Relaxed structures from a DFT study of these cases:
- the reaction O-H* + SiMe3(NEt2) → O-SiMe3* + HNEt2 (SiMe3(NEt2) = (diethylamino)trimethylsilane) on amorphous HfO2 with 6.7 OH per nm²
- (diethylamino)trimethylsilane adsorbed on amorphous HfO2 with 6.7 OH per nm²
- the reaction SiMe3(NEt2) → SiMe3* + NEt2* (SiMe3(NEt2) = (diethylamino)trimethylsilane) on amorphous HfO2 with 6.7 OH per nm²

They can include metastable forms and reference structures, such as a clean host or a free molecule. Learned potentials proposed many of the starting structures, and made any amorphous part.

A slab (C7H33Hf28NO63Si), relaxed in r2SCAN+rVV10 with the first 49 atoms held:
133
Lattice="11.0452 0 0 -0.3012 10.8186 0 0 0 35" pbc="T T F"
H 3.936 6.808 6
O 4.146 7.474 6.655
H 0.503 1.544 7.021
H 2.618 3.776 7.006
O 1.034 0.885 7.479
O 1.971 3.436 7.627
H 6.892 8.544 7.691
O 1.544 9.102 7.87
O 9.528 8.735 8.066
Hf 3.057 7.979 8.209
H 4.377 10.627 8.22
O 2.018 6.307 8.3
O 4.565 9.685 8.312
O 6.901 8.256 8.61
Hf -0.088 9.996 8.558
O 10.165 4.413 8.75
Hf 2.333 1.742 8.914
O 4.261 1.958 8.916
Hf 1.026 4.792 8.981
H 6.879 6.044 8.958
O 9.872 0.572 9.287
O 6.962 5.309 9.578
O 7.57 2.533 9.751
Hf 8.725 8.243 9.782
O 1.72 0.124 9.932
Hf 5.617 9.168 10.042
O 1.548 3.061 10.13
Hf 8.717 4.309 10.109
O 3.958 7.954 10.117
Hf 5.618 2.347 10.356
O 9.403 6.454 10.39
O 10.53 9.066 10.431
O 5.564 0.263 10.567
Hf 8.797 1.012 10.78
O 7.66 9.826 10.836
O 0.983 5.385 10.872
O 5.046 4.194 10.951
O 6.887 7.56 10.973
O 9.74 2.813 11.216
Hf 6.206 5.764 11.69
O 1.466 8.172 11.661
Hf 0.732 10.249 11.7
Hf -0.152 6.857 11.828
Hf 0.517 3.438 11.92
O 7.726 4.499 11.956
O 4.279 2.08 12.061
O 6.846 1.814 12.203
Hf 3.387 7.977 12.179
O 5.192 9.052 12.168
O 9.97 0.158 12.251
O 0.986 1.481 12.341
O 4.175 6.114 12.332
Hf 5.158 0.301 12.638
O 10.296 5.037 12.596
O 2.798 10.177 12.551
Hf 7.385 8.699 12.746
Hf 4.027 4.001 12.771
O 9.41 8.092 12.791
O 2.086 3.877 13.16
O 6.743 6.885 13.47
O 6.693 10.458 13.492
Hf 7.485 3.13 13.602
O 5.775 4.25 13.609
O 0.456 9.904 13.728
O 0.393 6.867 13.92
Hf 10.792 1.062 13.985
O 8.86 1.718 14.222
O -0.073 3.154 14.235
O 3.019 8.109 14.244
O 4.433 0.153 14.53
Hf 10.225 5.152 14.583
O 8.284 4.693 14.814
Hf 10.164 8.596 14.75
O 7.947 8.767 14.837
Hf 2.254 10.09 14.759
H 5.799 4.885 14.916
O 3.197 5.194 15.018
Hf 7.921 0.138 15.143
O 1.569 1.225 15.074
O 6.567 1.869 15.083
Hf 1.861 3.329 15.159
O 3.894 2.852 15.276
Hf 7.422 6.709 15.383
Hf 1.934 6.802 15.376
O 9.636 10.519 15.386
O 9.463 6.841 15.622
O 0.739 5.043 15.836
O 5.877 5.331 15.836
O 0.995 8.62 15.862
Hf 4.932 1.343 16.088
O 3.117 10.698 16.714
O 6.23 10.683 16.692
H 8.131 2.267 16.818
Hf 4.201 4.663 16.803
O 6.616 7.686 16.941
H 6.124 9.742 16.942
H 9.855 2.553 17.037
O 2.365 3.573 17.25
O 2.961 6.457 17.165
C 8.958 2.162 17.527
H 6.051 7.173 17.538
H 2.505 10.762 17.453
O 5.136 2.841 17.57
H 1.705 4.163 17.632
H 9.145 1.11 17.756
H 7.51 5.02 17.777
H 9.252 5.294 17.936
H 3.168 6.911 17.985
H 5.802 2.85 18.303
C 8.355 4.964 18.47
O 4.886 5.537 18.498
H 7.275 0.697 18.978
Si 8.573 3.199 19.029
H 5.527 5.085 19.05
H 8.182 5.683 19.273
H 4.804 1.073 19.367
N 7.037 2.635 19.698
H 10.945 3.241 19.711
C 6.911 1.176 19.888
C 5.485 0.703 20.137
H 5.158 10.431 20.119
C 10 3.069 20.236
H 6.684 4.477 20.608
H 7.552 0.826 20.71
H 10.058 2.077 20.691
H 5.366 3.334 20.767
C 6.459 3.423 20.799
H 9.935 3.806 21.04
H 5.1 1.029 21.104
C 6.951 3.071 22.199
H 8.036 3.16 22.276
H 6.677 2.054 22.482
H 6.502 3.748 22.928

A slab (C7H33Hf28NO63Si), relaxed in r2SCAN+rVV10 with the first 49 atoms held:
133
Lattice="11.0452 0 0 -0.3012 10.8186 0 0 0 35" pbc="T T F"
H 3.936 6.808 6
O 4.146 7.474 6.655
H 0.503 1.544 7.021
H 2.618 3.776 7.006
O 1.034 0.885 7.479
O 1.971 3.436 7.627
H 6.892 8.544 7.691
O 1.544 9.102 7.87
O 9.528 8.735 8.066
Hf 3.057 7.979 8.209
H 4.377 10.627 8.22
O 2.018 6.307 8.3
O 4.565 9.685 8.312
O 6.901 8.256 8.61
Hf -0.088 9.996 8.558
O 10.165 4.413 8.75
Hf 2.333 1.742 8.914
O 4.261 1.958 8.916
Hf 1.026 4.792 8.981
H 6.879 6.044 8.958
O 9.872 0.572 9.287
O 6.962 5.309 9.578
O 7.57 2.533 9.751
Hf 8.725 8.243 9.782
O 1.72 0.124 9.932
Hf 5.617 9.168 10.042
O 1.548 3.061 10.13
Hf 8.717 4.309 10.109
O 3.958 7.954 10.117
Hf 5.618 2.347 10.356
O 9.403 6.454 10.39
O 10.53 9.066 10.431
O 5.564 0.263 10.567
Hf 8.797 1.012 10.78
O 7.66 9.826 10.836
O 0.983 5.385 10.872
O 5.046 4.194 10.951
O 6.887 7.56 10.973
O 9.74 2.813 11.216
Hf 6.206 5.764 11.69
O 1.466 8.172 11.661
Hf 0.732 10.249 11.7
Hf -0.152 6.857 11.828
Hf 0.517 3.438 11.92
O 7.726 4.499 11.956
O 4.279 2.08 12.061
O 6.846 1.814 12.203
Hf 3.387 7.977 12.179
O 5.192 9.052 12.168
O 9.976 0.173 12.253
O 4.18 6.126 12.348
O 1.004 1.492 12.354
Hf 5.164 0.301 12.63
O 10.287 5.046 12.598
O 2.786 10.187 12.559
Hf 7.383 8.697 12.749
Hf 4.042 3.956 12.818
O 9.409 8.104 12.798
O 2.072 4.007 13.147
O 6.748 6.897 13.476
O 6.702 10.468 13.486
Hf 7.488 3.154 13.587
O 5.811 4.317 13.602
O 0.446 9.914 13.735
O 0.386 6.88 13.925
Hf 10.781 1.067 13.987
O -0.062 3.159 14.2
O 3.001 8.116 14.25
O 8.854 1.738 14.254
O 4.474 0.075 14.532
Hf 10.237 5.159 14.582
O 3.877 2.803 14.832
O 8.294 4.708 14.827
Hf 10.145 8.615 14.756
O 7.94 8.775 14.849
Hf 2.254 10.083 14.754
H 5.796 4.892 14.951
Hf 7.891 0.161 15.146
O 1.54 1.237 15.099
O 6.541 1.913 15.051
Hf 1.877 3.332 15.103
O 3.231 5.251 15.12
Hf 7.442 6.709 15.389
Hf 1.903 6.823 15.379
O 9.613 10.539 15.403
O 9.482 6.848 15.629
O 0.772 5.023 15.81
O 5.886 5.336 15.874
O 0.988 8.643 15.872
Hf 4.837 1.452 15.956
H 10.191 2.664 16.629
O 6.499 0.024 16.705
O 3.095 10.786 16.69
Hf 4.182 4.857 16.887
O 6.74 7.613 17.021
O 2.627 3.393 17.121
H 8.675 3.392 17.108
H 6.053 9.949 17.054
O 2.882 6.561 17.228
H 2.736 0.137 17.369
O 5.224 3.005 17.424
C 9.489 2.751 17.462
H 6.177 3.143 17.484
H 9.079 1.753 17.648
H 6.152 7.142 17.63
H 0.811 1.211 17.703
H 1.994 3.321 17.879
H 3.014 7.074 18.028
H 0.257 5.509 18.117
O 4.897 5.743 18.56
H 9.65 5.813 18.65
C 0.974 1.265 18.785
C 10.574 5.281 18.898
H 2.03 1.015 18.958
Si 10.274 3.447 19.01
H 5.521 5.273 19.118
H 0.069 10.042 19.121
H 10.091 0.374 19.239
N 0.792 2.66 19.221
C 0.1 0.221 19.473
H 3.475 2.536 19.818
H -0.107 5.688 19.845
H 3.049 4.248 19.865
H 8.169 3.656 20.284
C 9.109 3.12 20.444
C 2.922 3.293 20.378
C 1.448 2.939 20.512
H 0.215 0.242 20.558
H 8.869 2.061 20.552
H 0.932 3.773 20.998
H 1.327 2.081 21.186
H 3.382 3.382 21.365
H 9.516 3.47 21.396

A slab (C7H33Hf28NO63Si), relaxed in r2SCAN+rVV10 with the first 49 atoms held:
133
Lattice="11.0452 0 0 -0.3012 10.8186 0 0 0 35" pbc="T T F"
H 3.936 6.808 6
O 4.146 7.474 6.655
H 0.503 1.544 7.021
H 2.618 3.776 7.006
O 1.034 0.885 7.479
O 1.971 3.436 7.627
H 6.892 8.544 7.691
O 1.544 9.102 7.87
O 9.528 8.735 8.066
Hf 3.057 7.979 8.209
H 4.377 10.627 8.22
O 2.018 6.307 8.3
O 4.565 9.685 8.312
O 6.901 8.256 8.61
Hf -0.088 9.996 8.558
O 10.165 4.413 8.75
Hf 2.333 1.742 8.914
O 4.261 1.958 8.916
Hf 1.026 4.792 8.981
H 6.879 6.044 8.958
O 9.872 0.572 9.287
O 6.962 5.309 9.578
O 7.57 2.533 9.751
Hf 8.725 8.243 9.782
O 1.72 0.124 9.932
Hf 5.617 9.168 10.042
O 1.548 3.061 10.13
Hf 8.717 4.309 10.109
O 3.958 7.954 10.117
Hf 5.618 2.347 10.356
O 9.403 6.454 10.39
O 10.53 9.066 10.431
O 5.564 0.263 10.567
Hf 8.797 1.012 10.78
O 7.66 9.826 10.836
O 0.983 5.385 10.872
O 5.046 4.194 10.951
O 6.887 7.56 10.973
O 9.74 2.813 11.216
Hf 6.206 5.764 11.69
O 1.466 8.172 11.661
Hf 0.732 10.249 11.7
Hf -0.152 6.857 11.828
Hf 0.517 3.438 11.92
O 7.726 4.499 11.956
O 4.279 2.08 12.061
O 6.846 1.814 12.203
Hf 3.387 7.977 12.179
O 5.192 9.052 12.168
O 9.969 0.158 12.251
O 0.983 1.479 12.339
O 4.172 6.113 12.327
Hf 5.155 0.301 12.639
O 10.298 5.036 12.597
O 2.801 10.177 12.553
Hf 7.382 8.698 12.747
Hf 4.022 4.007 12.762
O 9.407 8.089 12.791
O 2.087 3.861 13.163
O 6.737 6.884 13.467
O 6.689 10.457 13.496
Hf 7.481 3.125 13.605
O 5.768 4.239 13.607
O 0.458 9.902 13.727
O 0.393 6.866 13.918
Hf 10.792 1.061 13.984
O 8.859 1.716 14.225
O -0.074 3.152 14.238
O 3.021 8.11 14.243
O 4.429 0.168 14.535
Hf 10.226 5.148 14.583
Hf 10.164 8.59 14.747
O 8.283 4.691 14.815
O 7.942 8.761 14.839
Hf 2.254 10.091 14.761
H 5.791 4.884 14.907
O 3.197 5.189 15.006
Hf 7.921 0.137 15.147
O 1.569 1.223 15.075
O 6.564 1.866 15.089
Hf 1.861 3.328 15.169
O 3.894 2.851 15.329
Hf 7.422 6.7 15.381
Hf 1.936 6.8 15.373
O 9.636 10.511 15.379
O 9.464 6.836 15.624
O 0.745 5.045 15.829
O 5.874 5.33 15.826
O 0.993 8.617 15.861
Hf 4.938 1.331 16.105
O 3.12 10.686 16.716
O 6.232 10.679 16.694
Hf 4.199 4.664 16.795
H 8.084 2.274 16.906
O 6.657 7.64 16.977
H 6.134 9.75 16.976
H 9.758 2.737 17.185
O 2.97 6.463 17.155
H 9.326 1.044 17.343
O 2.363 3.582 17.258
C 8.964 2.063 17.521
H 2.519 10.734 17.465
O 5.16 2.842 17.597
H 6.068 7.125 17.55
H 1.707 4.16 17.665
H 8.035 4.632 17.676
H 3.178 6.91 17.979
H 9.872 6.238 18.189
H 5.828 2.974 18.285
H 10.379 4.586 18.527
O 4.901 5.53 18.48
C 8.238 4.928 18.712
C 9.692 5.377 18.837
H 7.586 5.785 18.909
H 5.534 5.07 19.036
H 6.445 0.955 19.35
Si 8.584 2.243 19.339
N 7.831 3.809 19.581
H 7.521 10.746 19.719
C 7.39 0.917 19.895
H 9.942 5.663 19.86
H 10.945 2.736 19.995
H 10.568 1.022 20.162
C 10.173 2.031 20.311
H 6.406 5.926 20.793
H 7.165 0.99 20.962
C 7.698 4.18 20.999
H 5.544 4.404 21.072
H 8.581 4.739 21.339
C 6.442 4.974 21.324
H 10.02 2.164 21.384
H 7.684 3.259 21.59
H 6.407 5.199 22.393

A slab (C7H33Hf28NO63Si), relaxed in r2SCAN+rVV10 with the first 49 atoms held:
133
Lattice="11.0452 0 0 -0.3012 10.8186 0 0 0 35" pbc="T T F"
H 3.936 6.808 6
O 4.146 7.474 6.655
H 0.503 1.544 7.021
H 2.618 3.776 7.006
O 1.034 0.885 7.479
O 1.971 3.436 7.627
H 6.892 8.544 7.691
O 1.544 9.102 7.87
O 9.528 8.735 8.066
Hf 3.057 7.979 8.209
H 4.377 10.627 8.22
O 2.018 6.307 8.3
O 4.565 9.685 8.312
O 6.901 8.256 8.61
Hf -0.088 9.996 8.558
O 10.165 4.413 8.75
Hf 2.333 1.742 8.914
O 4.261 1.958 8.916
Hf 1.026 4.792 8.981
H 6.879 6.044 8.958
O 9.872 0.572 9.287
O 6.962 5.309 9.578
O 7.57 2.533 9.751
Hf 8.725 8.243 9.782
O 1.72 0.124 9.932
Hf 5.617 9.168 10.042
O 1.548 3.061 10.13
Hf 8.717 4.309 10.109
O 3.958 7.954 10.117
Hf 5.618 2.347 10.356
O 9.403 6.454 10.39
O 10.53 9.066 10.431
O 5.564 0.263 10.567
Hf 8.797 1.012 10.78
O 7.66 9.826 10.836
O 0.983 5.385 10.872
O 5.046 4.194 10.951
O 6.887 7.56 10.973
O 9.74 2.813 11.216
Hf 6.206 5.764 11.69
O 1.466 8.172 11.661
Hf 0.732 10.249 11.7
Hf -0.152 6.857 11.828
Hf 0.517 3.438 11.92
O 7.726 4.499 11.956
O 4.279 2.08 12.061
O 6.846 1.814 12.203
Hf 3.387 7.977 12.179
O 5.192 9.052 12.168
O 9.969 0.159 12.252
O 0.984 1.48 12.34
O 4.173 6.113 12.327
Hf 5.156 0.301 12.639
O 10.298 5.037 12.597
O 2.8 10.178 12.553
Hf 7.382 8.698 12.747
Hf 4.023 4.005 12.763
O 9.407 8.09 12.791
O 2.087 3.864 13.163
O 6.737 6.884 13.467
O 6.69 10.458 13.495
Hf 7.483 3.126 13.605
O 5.77 4.24 13.606
O 0.457 9.903 13.728
O 0.392 6.867 13.919
Hf 10.792 1.062 13.985
O 8.859 1.717 14.226
O -0.074 3.153 14.237
O 3.02 8.111 14.243
O 4.431 0.167 14.534
Hf 10.226 5.149 14.583
Hf 10.163 8.591 14.748
O 8.284 4.691 14.814
O 7.943 8.762 14.839
Hf 2.255 10.092 14.76
H 5.793 4.883 14.907
O 3.196 5.193 15.008
Hf 7.92 0.137 15.146
O 1.57 1.224 15.074
O 6.566 1.868 15.089
Hf 1.861 3.33 15.168
O 3.896 2.853 15.317
Hf 7.421 6.701 15.381
Hf 1.934 6.802 15.375
O 9.636 10.513 15.382
O 9.463 6.837 15.624
O 0.744 5.045 15.829
O 5.876 5.329 15.825
O 0.992 8.618 15.862
Hf 4.936 1.336 16.101
O 3.119 10.69 16.714
O 6.234 10.684 16.695
Hf 4.2 4.67 16.795
H 8.126 2.301 16.909
O 6.65 7.645 16.971
H 6.135 9.754 16.976
H 9.8 2.746 17.224
O 2.968 6.462 17.16
O 2.367 3.579 17.256
H 9.34 1.061 17.385
C 8.989 2.086 17.547
H 6.061 7.131 17.545
H 2.515 10.745 17.46
O 5.153 2.844 17.594
H 1.708 4.15 17.668
H 8.09 4.636 17.65
H 3.177 6.916 17.98
H 9.916 6.245 18.141
H 5.814 2.979 18.287
O 4.913 5.535 18.474
H 10.413 4.614 18.582
C 8.267 4.964 18.681
C 9.717 5.42 18.828
H 7.612 5.827 18.834
H 5.578 5.088 19.005
H 6.441 0.984 19.299
Si 8.571 2.288 19.355
N 7.836 3.869 19.57
H 9.937 5.76 19.841
H 7.499 10.806 19.791
C 7.352 0.979 19.899
H 10.896 2.811 20.12
H 10.563 1.08 20.178
C 10.134 2.068 20.367
H 6.569 6.101 20.743
H 7.068 1.097 20.947
C 7.722 4.264 20.984
H 5.591 4.661 21.063
H 8.645 4.753 21.328
C 6.533 5.161 21.297
H 9.939 2.136 21.44
H 7.628 3.35 21.579
H 6.526 5.41 22.36

A slab (C7H33Hf28NO63Si), relaxed in r2SCAN+rVV10 with the first 49 atoms held:
133
Lattice="11.0452 0 0 -0.3012 10.8186 0 0 0 35" pbc="T T F"
H 3.936 6.808 6
O 4.146 7.474 6.655
H 0.503 1.544 7.021
H 2.618 3.776 7.006
O 1.034 0.885 7.479
O 1.971 3.436 7.627
H 6.892 8.544 7.691
O 1.544 9.102 7.87
O 9.528 8.735 8.066
Hf 3.057 7.979 8.209
H 4.377 10.627 8.22
O 2.018 6.307 8.3
O 4.565 9.685 8.312
O 6.901 8.256 8.61
Hf -0.088 9.996 8.558
O 10.165 4.413 8.75
Hf 2.333 1.742 8.914
O 4.261 1.958 8.916
Hf 1.026 4.792 8.981
H 6.879 6.044 8.958
O 9.872 0.572 9.287
O 6.962 5.309 9.578
O 7.57 2.533 9.751
Hf 8.725 8.243 9.782
O 1.72 0.124 9.932
Hf 5.617 9.168 10.042
O 1.548 3.061 10.13
Hf 8.717 4.309 10.109
O 3.958 7.954 10.117
Hf 5.618 2.347 10.356
O 9.403 6.454 10.39
O 10.53 9.066 10.431
O 5.564 0.263 10.567
Hf 8.797 1.012 10.78
O 7.66 9.826 10.836
O 0.983 5.385 10.872
O 5.046 4.194 10.951
O 6.887 7.56 10.973
O 9.74 2.813 11.216
Hf 6.206 5.764 11.69
O 1.466 8.172 11.661
Hf 0.732 10.249 11.7
Hf -0.152 6.857 11.828
Hf 0.517 3.438 11.92
O 7.726 4.499 11.956
O 4.279 2.08 12.061
O 6.846 1.814 12.203
Hf 3.387 7.977 12.179
O 5.192 9.052 12.168
O 9.955 0.163 12.265
O 0.978 1.477 12.34
O 4.175 6.113 12.331
O 2.795 10.176 12.547
Hf 5.153 0.301 12.636
O 10.299 5.037 12.598
Hf 7.39 8.698 12.739
Hf 4.025 4.003 12.769
O 9.413 8.092 12.789
O 2.087 3.865 13.161
O 6.744 6.886 13.466
O 6.696 10.46 13.475
Hf 7.483 3.127 13.607
O 5.773 4.245 13.611
O 0.453 9.906 13.73
O 0.397 6.866 13.922
Hf 10.791 1.065 13.992
O -0.07 3.157 14.236
O 3.019 8.108 14.243
O 8.864 1.731 14.26
O 4.428 0.154 14.527
Hf 10.228 5.154 14.584
O 8.284 4.698 14.803
Hf 10.166 8.598 14.752
O 7.949 8.768 14.826
Hf 2.253 10.088 14.761
H 5.791 4.897 14.902
O 3.197 5.185 15.013
Hf 7.911 0.128 15.13
O 1.566 1.224 15.079
O 6.566 1.856 15.081
Hf 1.861 3.331 15.167
O 3.893 2.845 15.292
Hf 7.42 6.713 15.376
Hf 1.941 6.797 15.379
O 9.631 10.522 15.401
O 9.462 6.845 15.618
O 0.745 5.044 15.84
O 5.87 5.346 15.823
O 0.996 8.619 15.863
Hf 4.936 1.334 16.092
O 6.215 10.643 16.655
O 3.116 10.695 16.715
Hf 4.215 4.651 16.8
O 6.603 7.713 16.918
H 6.125 9.698 16.904
H 8.404 2.719 17.096
O 2.995 6.46 17.155
O 2.39 3.559 17.256
H 10.501 1.459 17.537
H 6.054 7.205 17.533
H 2.506 10.758 17.455
O 5.202 2.837 17.563
H 9.271 4.793 17.597
H 7.524 5.095 17.606
H 1.733 4.117 17.686
H 8.09 1.193 17.912
C 8.534 2.184 18.047
H 3.186 6.901 17.985
H 6.02 2.929 18.106
C 8.431 5.111 18.216
C 10.024 2.03 18.339
H 10.529 2.996 18.406
O 4.897 5.492 18.511
H 8.626 6.136 18.533
N 7.734 2.866 19.08
H 5.455 4.994 19.112
H 5.97 0.189 19.189
H 10.196 1.495 19.276
C 8.245 4.206 19.42
H 7.288 10.471 19.624
C 6.726 0.222 19.976
H 9.196 4.141 19.969
H 7.531 4.668 20.111
H 4.834 2.864 20.315
Si 7.147 1.965 20.479
H 6.02 10.515 20.845
C 5.604 2.827 21.09
H 5.79 3.847 21.434
H 9.311 1.394 21.587
C 8.402 1.929 21.87
H 5.19 2.279 21.941
H 8.693 2.934 22.184
H 7.983 1.424 22.745

A slab (C7H33Hf28NO63Si), relaxed in r2SCAN+rVV10 with the first 49 atoms held:
133
Lattice="11.0452 0 0 -0.3012 10.8186 0 0 0 35" pbc="T T F"
H 3.936 6.808 6
O 4.146 7.474 6.655
H 0.503 1.544 7.021
H 2.618 3.776 7.006
O 1.034 0.885 7.479
O 1.971 3.436 7.627
H 6.892 8.544 7.691
O 1.544 9.102 7.87
O 9.528 8.735 8.066
Hf 3.057 7.979 8.209
H 4.377 10.627 8.22
O 2.018 6.307 8.3
O 4.565 9.685 8.312
O 6.901 8.256 8.61
Hf -0.088 9.996 8.558
O 10.165 4.413 8.75
Hf 2.333 1.742 8.914
O 4.261 1.958 8.916
Hf 1.026 4.792 8.981
H 6.879 6.044 8.958
O 9.872 0.572 9.287
O 6.962 5.309 9.578
O 7.57 2.533 9.751
Hf 8.725 8.243 9.782
O 1.72 0.124 9.932
Hf 5.617 9.168 10.042
O 1.548 3.061 10.13
Hf 8.717 4.309 10.109
O 3.958 7.954 10.117
Hf 5.618 2.347 10.356
O 9.403 6.454 10.39
O 10.53 9.066 10.431
O 5.564 0.263 10.567
Hf 8.797 1.012 10.78
O 7.66 9.826 10.836
O 0.983 5.385 10.872
O 5.046 4.194 10.951
O 6.887 7.56 10.973
O 9.74 2.813 11.216
Hf 6.206 5.764 11.69
O 1.466 8.172 11.661
Hf 0.732 10.249 11.7
Hf -0.152 6.857 11.828
Hf 0.517 3.438 11.92
O 7.726 4.499 11.956
O 4.279 2.08 12.061
O 6.846 1.814 12.203
Hf 3.387 7.977 12.179
O 5.192 9.052 12.168
O 9.973 0.159 12.249
O 0.986 1.482 12.341
O 4.174 6.113 12.33
Hf 5.157 0.3 12.635
O 10.297 5.037 12.594
O 2.798 10.176 12.55
Hf 7.382 8.699 12.749
Hf 4.027 4.002 12.771
O 9.405 8.092 12.789
O 2.087 3.879 13.162
O 6.737 6.885 13.472
O 6.688 10.459 13.498
Hf 7.482 3.129 13.603
O 5.775 4.251 13.61
O 0.454 9.904 13.728
O 0.391 6.871 13.917
Hf 10.791 1.062 13.983
O 8.857 1.714 14.215
O -0.075 3.153 14.235
O 3.013 8.109 14.243
O 4.43 0.148 14.531
Hf 10.225 5.154 14.579
Hf 10.156 8.597 14.747
O 8.283 4.695 14.809
O 7.944 8.767 14.838
Hf 2.248 10.081 14.76
H 5.802 4.861 14.938
O 3.201 5.202 15.025
Hf 7.92 0.142 15.148
O 1.566 1.226 15.078
O 6.564 1.872 15.088
Hf 1.859 3.329 15.164
O 3.906 2.864 15.286
Hf 7.419 6.696 15.381
Hf 1.927 6.8 15.38
O 9.634 10.522 15.388
O 9.46 6.842 15.61
O 0.743 5.049 15.823
O 5.885 5.303 15.858
O 0.989 8.618 15.864
Hf 4.926 1.329 16.078
H 9.781 2.571 16.621
O 3.108 10.689 16.712
O 6.232 10.698 16.702
Hf 4.182 4.674 16.81
O 6.624 7.663 16.946
H 8.073 2.51 17.043
H 6.132 9.764 16.972
O 2.372 3.55 17.233
O 2.977 6.471 17.167
C 9.083 2.325 17.425
H 2.494 10.764 17.447
H 6.046 7.161 17.54
O 5.074 2.805 17.605
H 9.195 1.263 17.664
H 1.662 3.968 17.741
H 9.747 5.597 17.814
H 3.173 6.925 17.99
H 8.028 5.28 18.09
H 0.564 1.587 18.236
H 5.553 2.808 18.436
C 9.03 5.188 18.528
O 4.896 5.519 18.512
Si 9.362 3.395 18.927
H 5.613 5.169 19.044
C 0.662 1.918 19.275
H 1.734 2.087 19.428
N -0.031 3.2 19.427
H 1.41 5.557 19.434
H 9.043 5.827 19.415
H 2.494 4.248 19.92
H 10.183 0.543 19.985
H 7.108 3.215 19.981
H 0.479 10.732 20.096
C 0.172 0.814 20.208
C 1.645 4.856 20.24
C 8.121 2.896 20.254
H 8.095 1.817 20.418
C 0.428 4 20.565
H 10.66 4.656 20.891
H 1.964 5.432 21.112
H 8.347 3.371 21.212
H 0.221 1.122 21.254
H 0.648 3.351 21.424

A slab (H14Hf28O63), relaxed in r2SCAN+rVV10 with the first 49 atoms held:
105
Lattice="11.0452 0 0 -0.3012 10.8186 0 0 0 35" pbc="T T F"
H 3.936 6.808 6
O 4.146 7.474 6.655
H 0.503 1.544 7.021
H 2.618 3.776 7.006
O 1.034 0.885 7.479
O 1.971 3.436 7.627
H 6.892 8.544 7.691
O 1.544 9.102 7.87
O 9.528 8.735 8.066
Hf 3.057 7.979 8.209
H 4.377 10.627 8.22
O 2.018 6.307 8.3
O 4.565 9.685 8.312
O 6.901 8.256 8.61
Hf -0.088 9.996 8.558
O 10.165 4.413 8.75
Hf 2.333 1.742 8.914
O 4.261 1.958 8.916
Hf 1.026 4.792 8.981
H 6.879 6.044 8.958
O 9.872 0.572 9.287
O 6.962 5.309 9.578
O 7.57 2.533 9.751
Hf 8.725 8.243 9.782
O 1.72 0.124 9.932
Hf 5.617 9.168 10.042
O 1.548 3.061 10.13
Hf 8.717 4.309 10.109
O 3.958 7.954 10.117
Hf 5.618 2.347 10.356
O 9.403 6.454 10.39
O 10.53 9.066 10.431
O 5.564 0.263 10.567
Hf 8.797 1.012 10.78
O 7.66 9.826 10.836
O 0.983 5.385 10.872
O 5.046 4.194 10.951
O 6.887 7.56 10.973
O 9.74 2.813 11.216
Hf 6.206 5.764 11.69
O 1.466 8.172 11.661
Hf 0.732 10.249 11.7
Hf -0.152 6.857 11.828
Hf 0.517 3.438 11.92
O 7.726 4.499 11.956
O 4.279 2.08 12.061
O 6.846 1.814 12.203
Hf 3.387 7.977 12.179
O 5.192 9.052 12.168
O 9.957 0.164 12.262
O 0.98 1.478 12.338
O 4.173 6.113 12.328
O 2.797 10.178 12.55
Hf 5.154 0.3 12.635
O 10.297 5.038 12.594
Hf 7.383 8.696 12.745
Hf 4.027 4.005 12.767
O 9.406 8.091 12.791
O 2.089 3.872 13.16
O 6.733 6.885 13.467
O 6.69 10.459 13.487
Hf 7.482 3.126 13.61
O 5.774 4.243 13.609
O 0.45 9.904 13.728
O 0.39 6.871 13.917
Hf 10.79 1.063 13.99
O -0.071 3.154 14.228
O 3.018 8.109 14.241
O 8.86 1.724 14.261
O 4.433 0.149 14.532
Hf 10.225 5.152 14.579
O 8.282 4.698 14.802
Hf 10.157 8.594 14.752
O 7.941 8.763 14.835
Hf 2.248 10.084 14.76
H 5.797 4.865 14.925
O 3.203 5.2 15.015
Hf 7.913 0.128 15.14
O 1.573 1.225 15.069
O 6.563 1.864 15.091
Hf 1.863 3.327 15.161
O 3.904 2.859 15.3
Hf 7.419 6.693 15.377
Hf 1.93 6.801 15.374
O 9.629 10.519 15.393
O 9.46 6.838 15.618
O 0.748 5.048 15.819
O 5.881 5.308 15.845
O 0.995 8.62 15.859
Hf 4.93 1.326 16.085
O 3.116 10.68 16.709
O 6.248 10.703 16.712
Hf 4.188 4.673 16.804
O 6.642 7.643 16.958
H 6.154 9.776 17.002
O 2.352 3.587 17.246
O 2.958 6.457 17.168
H 6.056 7.14 17.543
H 2.513 10.735 17.456
O 5.049 2.804 17.61
H 1.68 4.159 17.634
H 3.16 6.917 17.986
H 5.459 2.805 18.476
O 4.903 5.532 18.494
H 5.628 5.196 19.022
